Relaxed structures: Tl2HSBr

A uniaxial stress strained Tl2HSBr along [100]. Positive strain is tensile. Indices refer to the conventional cell of the ordered crystal (P21/m). The atoms and the rest of the lattice relaxed, so that the only stress is the imposed one.

Tl2HSBr (P21/m), -2% uniaxial strain along [100], relaxed in r2SCAN:
{"group": "P2_1/m", "cell": {"a": 6.469, "b": 4.699, "c": 9.358, "beta": 108.74}, "sites": [["Br", "2e", 0.2465, 0.25, 0.7022], ["H", "2e", 0.4315, 0.25, 0.2253], ["S", "2e", 0.2135, 0.25, 0.1964], ["Tl", "2e", 0.259, 0.75, 0.431], ["Tl", "2e", 0.2806, 0.75, 0.9999]]}

Tl2HSBr (P21/m), -2% uniaxial strain along [100], relaxed in PBEsol:
{"group": "P2_1/m", "cell": {"a": 6.256, "b": 4.567, "c": 9.252, "beta": 108.46}, "sites": [["Br", "2e", 0.2486, 0.25, 0.7011], ["H", "2e", 0.4408, 0.25, 0.2267], ["S", "2e", 0.2123, 0.25, 0.1964], ["Tl", "2e", 0.2657, 0.75, 0.4303], ["Tl", "2e", 0.2847, 0.75, 0.0009]]}

Tl2HSBr (P21/m), -1% uniaxial strain along [100], relaxed in r2SCAN:
{"group": "P2_1/m", "cell": {"a": 6.551, "b": 4.676, "c": 9.382, "beta": 109.58}, "sites": [["Br", "2e", 0.2452, 0.25, 0.7012], ["H", "2e", 0.4305, 0.25, 0.2278], ["S", "2e", 0.2137, 0.25, 0.1945], ["Tl", "2e", 0.257, 0.75, 0.4303], ["Tl", "2e", 0.2816, 0.75, 0.999]]}

Tl2HSBr (P21/m), -1% uniaxial strain along [100], relaxed in PBEsol:
{"group": "P2_1/m", "cell": {"a": 6.335, "b": 4.544, "c": 9.277, "beta": 109.37}, "sites": [["Br", "2e", 0.2472, 0.25, 0.6997], ["H", "2e", 0.4399, 0.25, 0.2288], ["S", "2e", 0.2127, 0.25, 0.1944], ["Tl", "2e", 0.264, 0.75, 0.4296], ["Tl", "2e", 0.2855, 0.75, 0]]}

Tl2HSBr (P21/m), +1% uniaxial strain along [100], relaxed in r2SCAN:
{"group": "P2_1/m", "cell": {"a": 6.676, "b": 4.643, "c": 9.418, "beta": 110.75}, "sites": [["Br", "2e", 0.2433, 0.25, 0.7004], ["H", "2e", 0.4286, 0.25, 0.2315], ["S", "2e", 0.2138, 0.25, 0.1924], ["Tl", "2e", 0.2534, 0.75, 0.4296], ["Tl", "2e", 0.2828, 0.75, 0.9982]]}

Tl2HSBr (P21/m), +1% uniaxial strain along [100], relaxed in PBEsol:
{"group": "P2_1/m", "cell": {"a": 6.456, "b": 4.515, "c": 9.272, "beta": 110.09}, "sites": [["Br", "2e", 0.4536, 0.25, 0.6988], ["H", "2e", 0.2061, 0.75, 0.7676], ["S", "2e", 0.0212, 0.75, 0.8078], ["Tl", "2e", 0.1676, 0.75, 0.4287], ["Tl", "2e", 0.288, 0.25, 0.0015]]}

Tl2HSBr (P21/m), +2% uniaxial strain along [100], relaxed in r2SCAN:
{"group": "P2_1/m", "cell": {"a": 6.744, "b": 4.628, "c": 9.388, "beta": 110.62}, "sites": [["Br", "2e", 0.4577, 0.25, 0.7001], ["H", "2e", 0.1935, 0.75, 0.7661], ["S", "2e", 0.0223, 0.75, 0.8087], ["Tl", "2e", 0.1779, 0.75, 0.4291], ["Tl", "2e", 0.2856, 0.25, 0.002]]}

Tl2HSBr (P21/m), +2% uniaxial strain along [100], relaxed in PBEsol:
{"group": "P2_1/m", "cell": {"a": 6.522, "b": 4.5, "c": 9.238, "beta": 109.91}, "sites": [["Br", "2e", 0.4539, 0.25, 0.6982], ["H", "2e", 0.2029, 0.75, 0.7657], ["S", "2e", 0.0225, 0.75, 0.8091], ["Tl", "2e", 0.1692, 0.75, 0.4284], ["Tl", "2e", 0.289, 0.25, 0.0019]]}

Tl2HSBr (P21/m), +2% uniaxial strain along [100], other dimensions held, relaxed in r2SCAN:
{"group": "P2_1/m", "cell": {"a": 6.75, "b": 4.657, "c": 9.428, "beta": 110.62}, "sites": [["Br", "2e", 0.2449, 0.25, 0.7016], ["H", "2e", 0.4253, 0.25, 0.233], ["S", "2e", 0.2127, 0.25, 0.1921], ["Tl", "2e", 0.2479, 0.75, 0.4284], ["Tl", "2e", 0.2827, 0.75, 0.9985]]}

Tl2HSBr (P21/m), +2% uniaxial strain along [100], other dimensions held, relaxed in PBEsol:
{"group": "P2_1/m", "cell": {"a": 6.527, "b": 4.528, "c": 9.313, "beta": 110.37}, "sites": [["Br", "2e", 0.2471, 0.25, 0.6998], ["H", "2e", 0.4345, 0.25, 0.2331], ["S", "2e", 0.212, 0.25, 0.1918], ["Tl", "2e", 0.2558, 0.75, 0.4279], ["Tl", "2e", 0.2864, 0.75, 0.999]]}
